Relaxed structures: La4YSn3

Films of La4YSn3 were cut with (100) or (101) faces. Each has the bulk's composition, and bare surfaces. Indices refer to the conventional cell of the ordered crystal (I4/mcm). The in-plane lattice was held at the bulk's, and all atoms relaxed.

La4YSn3 (I4/mcm), relaxed in r2SCAN+SOC:
{"group": "I4/mcm", "cell": {"a": 12.593, "c": 6.39}, "sites": [["La", "16k", 0.0899, 0.2213, 0], ["Sn", "4a", 0, 0, 0.25], ["Sn", "8h", 0.1536, 0.3464, 0.5], ["Y", "4b", 0, 0.5, 0.25]]}

The (100) surface of La4YSn3 (I4/mcm), 12.4 Å film, relaxed in r2SCAN:
32
Lattice="12.5953 0 0 0 6.3902 0 0 0 24.7657" pbc="T T F"
La 7.387 0 6.686
La 5.208 3.195 6.686
Sn 10.427 0 7.485
Sn 2.168 3.195 7.485
La 3.546 0 8.002
La 9.05 3.195 8.002
Y 0 1.598 9.044
Y 0 4.793 9.044
Sn 6.298 1.598 9.366
Sn 6.298 4.793 9.366
La 9.045 0 10.484
La 3.55 3.195 10.484
Sn 1.922 0 11.031
Sn 10.673 3.195 11.031
La 5.152 0 12.112
La 7.443 3.195 12.112
La 11.45 0 12.654
La 1.146 3.195 12.654
Sn 8.22 0 13.734
Sn 4.375 3.195 13.734
La 2.747 0 14.282
La 9.848 3.195 14.282
Sn 0 1.598 15.4
Sn 0 4.793 15.4
Y 6.298 1.598 15.722
Y 6.298 4.793 15.722
La 9.843 0 16.764
La 2.752 3.195 16.764
Sn 4.13 0 17.28
Sn 8.466 3.195 17.28
La 1.09 0 18.08
La 11.506 3.195 18.08

The (100) surface of La4YSn3 (I4/mcm), 12.4 Å film, relaxed in PBEsol:
32
Lattice="12.4481 0 0 0 6.2038 0 0 0 24.7657" pbc="T T F"
La 7.248 0 6.772
La 5.2 3.102 6.772
Sn 10.271 0 7.518
Sn 2.177 3.102 7.518
La 3.52 0 8.048
La 8.928 3.102 8.048
Y 0 1.551 9.054
Y 0 4.653 9.054
Sn 6.224 1.551 9.437
Sn 6.224 4.653 9.437
La 8.965 0 10.515
La 3.483 3.102 10.515
Sn 1.918 0 11.039
Sn 10.53 3.102 11.039
La 5.1 0 12.163
La 7.348 3.102 12.163
La 11.324 0 12.603
La 1.124 3.102 12.603
Sn 8.142 0 13.727
Sn 4.306 3.102 13.727
La 2.741 0 14.251
La 9.708 3.102 14.251
Sn 0 1.551 15.329
Sn 0 4.653 15.329
Y 6.224 1.551 15.711
Y 6.224 4.653 15.711
La 9.744 0 16.717
La 2.704 3.102 16.717
Sn 4.047 0 17.248
Sn 8.402 3.102 17.248
La 1.024 0 17.994
La 11.424 3.102 17.994

The (100) surface of La4YSn3 (I4/mcm), 12.4 Å film, relaxed in r2SCAN+SOC:
32
Lattice="12.5926 0 0 0 6.3909 0 0 0 24.7657" pbc="T T F"
La 7.385 0 6.686
La 5.208 3.195 6.686
Sn 10.425 0 7.488
Sn 2.168 3.195 7.488
La 3.544 0 8.004
La 9.048 3.195 8.004
Y 0 1.598 9.046
Y 0 4.793 9.046
Sn 6.296 1.598 9.366
Sn 6.296 4.793 9.366
La 9.042 0 10.483
La 3.551 3.195 10.483
Sn 1.921 0 11.033
Sn 10.672 3.195 11.033
La 5.151 0 12.11
La 7.442 3.195 12.11
La 11.447 0 12.656
La 1.145 3.195 12.656
Sn 8.217 0 13.733
Sn 4.375 3.195 13.733
La 2.745 0 14.283
La 9.847 3.195 14.283
Sn 0 1.598 15.4
Sn 0 4.793 15.4
Y 6.296 1.598 15.72
Y 6.296 4.793 15.72
La 9.841 0 16.762
La 2.752 3.195 16.762
Sn 4.128 0 17.278
Sn 8.464 3.195 17.278
La 1.088 0 18.079
La 11.504 3.195 18.079

The (101) surface of La4YSn3 (I4/mcm), 11.1 Å film, relaxed in r2SCAN+SOC:
32
Lattice="9.4602 -0.0171 0 -1.0621 9.4004 0 0 0 23.1099" pbc="T T F"
La 1.588 2.309 6.687
Sn 5.85 5.8 7.025
Y 2.822 6.053 7.159
Sn 8.116 1.314 7.263
La 5.116 2.588 7.305
La 8.486 7.777 7.257
Sn 2.108 9.216 7.91
La 8.613 4.536 8.197
La 5.24 8.519 9.034
Sn 2.245 3.955 9.503
La 0.571 1.076 10.14
Sn 6.898 2.319 10.15
Y 1.613 7.029 10.077
La 5.255 5.291 10.292
Sn 7.961 7.218 10.677
La 3.801 1.366 10.934
La 8.839 4.221 12.176
Sn 3.617 7.769 12.433
La 7.385 0.296 12.817
Sn 5.742 3.268 12.96
La 2.608 4.529 12.969
Y 0.505 7.975 13.033
Sn 0.935 1.649 13.606
La 6.337 6.468 14.076
La 4.026 1.051 14.913
Sn 0.01 5.788 15.2
La 7.524 2.999 15.805
Sn 4.523 4.273 15.847
La 3.092 7.211 15.852
Y -0.704 8.951 15.951
Sn 5.727 9.187 16.085
La 1.591 3.296 16.423
